Relaxed structures from a DFT study of MoO2Cl2 adsorbed on bare Mo(110)

They can include metastable forms and reference structures, such as a clean host or a free molecule. Learned potentials proposed many of the starting structures, and made any amorphous part.

A slab (Cl2Mo65O2), relaxed in r2SCAN+rVV10 with the first 32 atoms held:
69
Lattice="10.8912 0 0 -3.6304 10.2683 0 0 0 28" pbc="T T F"
Mo 0.908 1.284 5
Mo 3.63 1.284 5
Mo 6.353 1.284 5
Mo 9.076 1.284 5
Mo 0 3.851 5
Mo 2.723 3.851 5
Mo 5.446 3.851 5
Mo 8.168 3.851 5
Mo -0.908 6.418 5
Mo 1.815 6.418 5
Mo 4.538 6.418 5
Mo 7.261 6.418 5
Mo -1.815 8.985 5
Mo 0.908 8.985 5
Mo 3.63 8.985 5
Mo 6.353 8.985 5
Mo 0 0 7.223
Mo 2.723 0 7.223
Mo 5.446 0 7.223
Mo 8.168 0 7.223
Mo -0.908 2.567 7.223
Mo 1.815 2.567 7.223
Mo 4.538 2.567 7.223
Mo 7.261 2.567 7.223
Mo -1.815 5.134 7.223
Mo 0.908 5.134 7.223
Mo 3.63 5.134 7.223
Mo 6.353 5.134 7.223
Mo -2.723 7.701 7.223
Mo 0 7.701 7.223
Mo 2.723 7.701 7.223
Mo 5.446 7.701 7.223
Mo -0.015 3.811 9.424
Mo 5.451 3.854 9.435
Mo -0.922 6.428 9.447
Mo 7.258 6.423 9.442
Mo 3.642 8.997 9.437
Mo 0.909 1.283 9.46
Mo 3.625 1.279 9.458
Mo 6.354 1.282 9.456
Mo 9.076 1.26 9.451
Mo 2.729 3.841 9.468
Mo 8.177 3.847 9.463
Mo 1.809 6.432 9.46
Mo 4.524 6.433 9.464
Mo -1.806 8.98 9.46
Mo 0.927 8.97 9.47
Mo 6.364 8.983 9.457
Mo 0.849 5.145 11.513
Mo 0.015 0.041 11.596
Mo 2.721 0.035 11.577
Mo 4.589 2.536 11.582
Mo -0.864 2.555 11.62
Mo 7.242 2.556 11.567
Mo 3.688 5.036 11.624
Mo 6.321 5.121 11.579
Mo 9.011 5.151 11.591
Mo -2.716 7.701 11.577
Mo 5.471 7.694 11.578
Mo 1.837 10.253 11.583
Mo 4.569 10.266 11.566
Mo 1.892 2.571 11.67
Mo 2.747 7.746 11.744
Mo -0.011 7.7 11.759
O 2.165 4.472 13.052
Cl -0.89 4.111 13.646
Mo 1.581 6.318 13.633
O 3.006 7.434 13.735
Cl -0.286 7.614 14.294

A slab (Cl2Mo65O2), relaxed in r2SCAN+rVV10 with the first 32 atoms held:
69
Lattice="10.8912 0 0 -3.6304 10.2683 0 0 0 28" pbc="T T F"
Mo 0.908 1.284 5
Mo 3.63 1.284 5
Mo 6.353 1.284 5
Mo 9.076 1.284 5
Mo 0 3.851 5
Mo 2.723 3.851 5
Mo 5.446 3.851 5
Mo 8.168 3.851 5
Mo -0.908 6.418 5
Mo 1.815 6.418 5
Mo 4.538 6.418 5
Mo 7.261 6.418 5
Mo -1.815 8.985 5
Mo 0.908 8.985 5
Mo 3.63 8.985 5
Mo 6.353 8.985 5
Mo 0 0 7.223
Mo 2.723 0 7.223
Mo 5.446 0 7.223
Mo 8.168 0 7.223
Mo -0.908 2.567 7.223
Mo 1.815 2.567 7.223
Mo 4.538 2.567 7.223
Mo 7.261 2.567 7.223
Mo -1.815 5.134 7.223
Mo 0.908 5.134 7.223
Mo 3.63 5.134 7.223
Mo 6.353 5.134 7.223
Mo -2.723 7.701 7.223
Mo 0 7.701 7.223
Mo 2.723 7.701 7.223
Mo 5.446 7.701 7.223
Mo 0.889 1.257 9.447
Mo 6.357 1.267 9.444
Mo 9.067 1.262 9.44
Mo 8.164 3.849 9.444
Mo -0.019 3.862 9.433
Mo 5.437 3.897 9.433
Mo -0.909 6.428 9.441
Mo 4.541 6.432 9.44
Mo 3.632 8.975 9.448
Mo 3.609 1.275 9.454
Mo 2.733 3.858 9.469
Mo 1.851 6.414 9.466
Mo 7.264 6.424 9.465
Mo -1.826 8.984 9.455
Mo 0.893 8.997 9.477
Mo 6.345 8.978 9.465
Mo 0.014 0.021 11.621
Mo 4.631 2.519 11.572
Mo 1.717 2.612 11.552
Mo 7.298 2.569 11.578
Mo 9.906 2.603 11.601
Mo 6.322 5.116 11.564
Mo 0.817 5.207 11.575
Mo 9.02 5.181 11.598
Mo -2.719 7.698 11.575
Mo -0.02 7.714 11.587
Mo 2.724 7.67 11.587
Mo 5.404 7.677 11.591
Mo 1.891 10.222 11.637
Mo 4.519 10.262 11.589
Mo -0.907 10.226 11.752
Mo 3.634 5.05 11.955
O 4.255 0.959 12.96
Mo 3.063 2.553 13.522
Cl 0.417 3.607 13.564
O 3.48 4.422 13.755
Cl 1.583 0.332 13.962

A slab (Cl2Mo65O2), relaxed in r2SCAN+rVV10 with the first 32 atoms held:
69
Lattice="10.8912 0 0 -3.6304 10.2683 0 0 0 28" pbc="T T F"
Mo 0.908 1.284 5
Mo 3.63 1.284 5
Mo 6.353 1.284 5
Mo 9.076 1.284 5
Mo 0 3.851 5
Mo 2.723 3.851 5
Mo 5.446 3.851 5
Mo 8.168 3.851 5
Mo -0.908 6.418 5
Mo 1.815 6.418 5
Mo 4.538 6.418 5
Mo 7.261 6.418 5
Mo -1.815 8.985 5
Mo 0.908 8.985 5
Mo 3.63 8.985 5
Mo 6.353 8.985 5
Mo 0 0 7.223
Mo 2.723 0 7.223
Mo 5.446 0 7.223
Mo 8.168 0 7.223
Mo -0.908 2.567 7.223
Mo 1.815 2.567 7.223
Mo 4.538 2.567 7.223
Mo 7.261 2.567 7.223
Mo -1.815 5.134 7.223
Mo 0.908 5.134 7.223
Mo 3.63 5.134 7.223
Mo 6.353 5.134 7.223
Mo -2.723 7.701 7.223
Mo 0 7.701 7.223
Mo 2.723 7.701 7.223
Mo 5.446 7.701 7.223
Mo 6.362 1.301 9.424
Mo 2.692 3.83 9.426
Mo 5.455 3.835 9.427
Mo -0.013 3.852 9.443
Mo 4.533 6.421 9.447
Mo 3.615 8.999 9.441
Mo 6.384 9.008 9.423
Mo 0.909 1.282 9.462
Mo 3.64 1.27 9.46
Mo 9.069 1.291 9.454
Mo 8.161 3.859 9.464
Mo -0.916 6.41 9.465
Mo 1.81 6.416 9.502
Mo 7.26 6.429 9.475
Mo -1.802 8.979 9.452
Mo 0.922 8.976 9.475
Mo 1.824 2.563 11.548
Mo 2.65 0.019 11.607
Mo 8.148 0.016 11.577
Mo 10.882 0.009 11.552
Mo 4.566 2.536 11.587
Mo -0.899 2.597 11.598
Mo 7.258 2.603 11.582
Mo 3.673 5.013 11.56
Mo -1.692 5.09 11.584
Mo -0.154 7.756 11.627
Mo 5.41 7.823 11.563
Mo 1.804 10.252 11.605
Mo 6.379 5.135 11.687
Mo 0.949 5.17 11.714
Mo 8.138 7.645 11.711
Mo 2.756 7.66 11.782
O 2.434 5.914 12.968
O 6.602 6.814 12.965
Mo 4.541 6.421 13.41
Cl 1.273 8.702 13.539
Cl 4.367 6.642 15.692

A slab (Cl2Mo65O2), relaxed in rev-vdW-DF2 with the first 32 atoms held:
69
Lattice="10.9054 0 0 -3.6351 10.2817 0 0 0 28.0364" pbc="T T F"
Mo 0.909 1.286 5.007
Mo 3.635 1.286 5.007
Mo 6.361 1.286 5.007
Mo 9.088 1.286 5.007
Mo 0 3.856 5.007
Mo 2.727 3.856 5.007
Mo 5.453 3.856 5.007
Mo 8.179 3.856 5.007
Mo -0.909 6.426 5.007
Mo 1.817 6.426 5.007
Mo 4.544 6.426 5.007
Mo 7.27 6.426 5.007
Mo -1.817 8.997 5.007
Mo 0.909 8.997 5.007
Mo 3.635 8.997 5.007
Mo 6.361 8.997 5.007
Mo 0 0 7.232
Mo 2.727 0 7.232
Mo 5.453 0 7.232
Mo 8.179 0 7.232
Mo -0.909 2.57 7.232
Mo 1.817 2.57 7.232
Mo 4.544 2.57 7.232
Mo 7.27 2.57 7.232
Mo -1.817 5.141 7.232
Mo 0.909 5.141 7.232
Mo 3.635 5.141 7.232
Mo 6.361 5.141 7.232
Mo -2.727 7.711 7.232
Mo 0 7.711 7.232
Mo 2.727 7.711 7.232
Mo 5.453 7.711 7.232
Mo -0.018 3.866 9.442
Mo 5.443 3.902 9.441
Mo 0.891 1.258 9.451
Mo 3.612 1.277 9.467
Mo 6.364 1.268 9.457
Mo 9.081 1.266 9.454
Mo 2.737 3.866 9.482
Mo 8.173 3.853 9.453
Mo -0.907 6.435 9.452
Mo 1.853 6.421 9.478
Mo 4.545 6.438 9.451
Mo 7.273 6.434 9.475
Mo -1.826 8.996 9.467
Mo 0.895 9.009 9.491
Mo 3.637 8.988 9.461
Mo 6.352 8.989 9.477
Mo 0.011 0.018 11.627
Mo 4.639 2.52 11.58
Mo 1.72 2.601 11.553
Mo 7.306 2.575 11.591
Mo 9.922 2.613 11.614
Mo 6.328 5.126 11.579
Mo 0.816 5.204 11.597
Mo 9.03 5.184 11.602
Mo -2.726 7.708 11.589
Mo -0.02 7.721 11.607
Mo 2.731 7.672 11.606
Mo 5.411 7.685 11.605
Mo 4.526 10.273 11.606
Mo 1.898 10.231 11.653
Mo -0.901 10.234 11.767
Mo 3.634 5.055 11.959
O 4.275 0.97 12.99
Mo 3.051 2.535 13.553
Cl 0.48 3.593 13.602
O 3.522 4.397 13.769
Cl 1.595 0.316 13.979

A slab (Cl2Mo65O2), relaxed in vdW-DF2 with the first 32 atoms held:
69
Lattice="11.1831 0 0 -3.7277 10.5435 0 0 0 28.7504" pbc="T T F"
Mo 0.932 1.318 5.134
Mo 3.727 1.318 5.134
Mo 6.523 1.318 5.134
Mo 9.319 1.318 5.134
Mo 0 3.954 5.134
Mo 2.796 3.954 5.134
Mo 5.592 3.954 5.134
Mo 8.387 3.954 5.134
Mo -0.932 6.59 5.134
Mo 1.864 6.59 5.134
Mo 4.66 6.59 5.134
Mo 7.456 6.59 5.134
Mo -1.864 9.226 5.134
Mo 0.932 9.226 5.134
Mo 3.727 9.226 5.134
Mo 6.523 9.226 5.134
Mo 0 0 7.417
Mo 2.796 0 7.417
Mo 5.592 0 7.417
Mo 8.387 0 7.417
Mo -0.932 2.636 7.417
Mo 1.864 2.636 7.417
Mo 4.66 2.636 7.417
Mo 7.456 2.636 7.417
Mo -1.864 5.272 7.417
Mo 0.932 5.272 7.417
Mo 3.727 5.272 7.417
Mo 6.523 5.272 7.417
Mo -2.796 7.907 7.417
Mo 0 7.907 7.417
Mo 2.796 7.907 7.417
Mo 5.592 7.907 7.417
Mo 0.906 1.27 9.668
Mo 3.717 1.308 9.711
Mo 6.529 1.303 9.706
Mo 9.325 1.29 9.692
Mo -0.015 3.969 9.708
Mo 2.823 3.978 9.696
Mo 5.584 4.004 9.679
Mo 8.398 3.952 9.715
Mo -0.927 6.591 9.714
Mo 1.907 6.576 9.732
Mo 4.664 6.609 9.694
Mo 7.462 6.599 9.709
Mo -1.881 9.225 9.707
Mo 0.91 9.245 9.746
Mo 3.72 9.22 9.709
Mo 6.509 9.221 9.724
Mo 1.802 2.659 11.804
Mo -0.009 0.061 11.924
Mo -0.931 2.638 11.942
Mo 4.799 2.606 11.895
Mo 7.48 2.622 11.865
Mo 0.895 5.286 11.917
Mo 6.486 5.259 11.861
Mo -2.79 7.895 11.877
Mo -0.021 7.944 11.883
Mo 2.796 7.881 11.901
Mo 5.559 7.877 11.894
Mo 4.623 10.535 11.905
Mo 9.221 5.34 11.951
Mo 1.944 10.489 11.972
Mo -0.947 10.497 12.083
Mo 3.666 5.204 12.247
O 4.324 0.996 13.277
Mo 3.114 2.718 13.867
Cl -0.739 4.405 13.977
O 3.429 4.598 14.14
Cl 1.611 0.407 14.394

A slab (Cl2Mo65O2), relaxed in rev-vdW-DF2 with the first 32 atoms held:
69
Lattice="10.9054 0 0 -3.6351 10.2817 0 0 0 28.0364" pbc="T T F"
Mo 0.909 1.286 5.007
Mo 3.635 1.286 5.007
Mo 6.361 1.286 5.007
Mo 9.088 1.286 5.007
Mo 0 3.856 5.007
Mo 2.727 3.856 5.007
Mo 5.453 3.856 5.007
Mo 8.179 3.856 5.007
Mo -0.909 6.426 5.007
Mo 1.817 6.426 5.007
Mo 4.544 6.426 5.007
Mo 7.27 6.426 5.007
Mo -1.817 8.997 5.007
Mo 0.909 8.997 5.007
Mo 3.635 8.997 5.007
Mo 6.361 8.997 5.007
Mo 0 0 7.232
Mo 2.727 0 7.232
Mo 5.453 0 7.232
Mo 8.179 0 7.232
Mo -0.909 2.57 7.232
Mo 1.817 2.57 7.232
Mo 4.544 2.57 7.232
Mo 7.27 2.57 7.232
Mo -1.817 5.141 7.232
Mo 0.909 5.141 7.232
Mo 3.635 5.141 7.232
Mo 6.361 5.141 7.232
Mo -2.727 7.711 7.232
Mo 0 7.711 7.232
Mo 2.727 7.711 7.232
Mo 5.453 7.711 7.232
Mo 6.37 1.302 9.434
Mo 2.695 3.835 9.434
Mo 5.464 3.841 9.438
Mo 6.392 9.018 9.432
Mo 0.908 1.284 9.471
Mo 3.645 1.271 9.47
Mo 9.081 1.293 9.466
Mo -0.013 3.86 9.455
Mo 8.172 3.864 9.474
Mo -0.917 6.42 9.476
Mo 1.812 6.426 9.514
Mo 4.538 6.429 9.46
Mo 7.27 6.438 9.488
Mo -1.804 8.987 9.465
Mo 0.924 8.986 9.483
Mo 3.618 9.009 9.454
Mo 2.645 0.024 11.614
Mo 8.158 0.02 11.59
Mo 10.895 0.011 11.568
Mo 4.573 2.534 11.6
Mo -0.899 2.598 11.614
Mo 1.82 2.567 11.563
Mo 7.266 2.608 11.598
Mo 3.679 5.007 11.569
Mo -1.695 5.093 11.601
Mo -0.148 7.774 11.643
Mo 5.419 7.84 11.575
Mo 1.801 10.262 11.616
Mo 6.392 5.141 11.7
Mo 0.944 5.184 11.725
Mo 8.151 7.648 11.726
Mo 2.762 7.664 11.794
O 2.453 5.912 12.989
O 6.6 6.827 12.991
Mo 4.553 6.411 13.435
Cl 1.306 8.7 13.56
Cl 4.374 6.585 15.725

A slab (Cl2Mo65O2), relaxed in vdW-DF2 with the first 32 atoms held:
69
Lattice="11.1831 0 0 -3.7277 10.5435 0 0 0 28.7504" pbc="T T F"
Mo 0.932 1.318 5.134
Mo 3.727 1.318 5.134
Mo 6.523 1.318 5.134
Mo 9.319 1.318 5.134
Mo 0 3.954 5.134
Mo 2.796 3.954 5.134
Mo 5.592 3.954 5.134
Mo 8.387 3.954 5.134
Mo -0.932 6.59 5.134
Mo 1.864 6.59 5.134
Mo 4.66 6.59 5.134
Mo 7.456 6.59 5.134
Mo -1.864 9.226 5.134
Mo 0.932 9.226 5.134
Mo 3.727 9.226 5.134
Mo 6.523 9.226 5.134
Mo 0 0 7.417
Mo 2.796 0 7.417
Mo 5.592 0 7.417
Mo 8.387 0 7.417
Mo -0.932 2.636 7.417
Mo 1.864 2.636 7.417
Mo 4.66 2.636 7.417
Mo 7.456 2.636 7.417
Mo -1.864 5.272 7.417
Mo 0.932 5.272 7.417
Mo 3.727 5.272 7.417
Mo 6.523 5.272 7.417
Mo -2.796 7.907 7.417
Mo 0 7.907 7.417
Mo 2.796 7.907 7.417
Mo 5.592 7.907 7.417
Mo 0.932 1.318 9.712
Mo 3.739 1.303 9.715
Mo 6.532 1.334 9.678
Mo 9.311 1.325 9.707
Mo 2.761 3.933 9.675
Mo 5.602 3.938 9.681
Mo -0.016 3.956 9.692
Mo 8.38 3.962 9.715
Mo -0.938 6.587 9.728
Mo 4.652 6.595 9.709
Mo 7.454 6.6 9.736
Mo -1.851 9.217 9.705
Mo 0.951 9.214 9.736
Mo 3.708 9.239 9.694
Mo 6.558 9.25 9.671
Mo 1.862 6.587 9.768
Mo -0.005 0.013 11.858
Mo 2.705 0.026 11.907
Mo 8.365 0.019 11.881
Mo 1.867 2.639 11.853
Mo 4.687 2.596 11.891
Mo -0.923 2.665 11.909
Mo 7.449 2.685 11.897
Mo 3.796 5.137 11.885
Mo -1.723 5.213 11.902
Mo 5.538 8.05 11.877
Mo 1.863 10.52 11.918
Mo 6.57 5.246 11.994
Mo 0.967 5.3 12.029
Mo 8.365 7.841 12.027
Mo -0.188 7.979 11.952
Mo 2.841 7.867 12.109
O 2.489 6.055 13.293
O 6.74 6.979 13.303
Mo 4.669 6.586 13.795
Cl 1.339 8.933 13.96
Cl 4.379 6.809 16.118
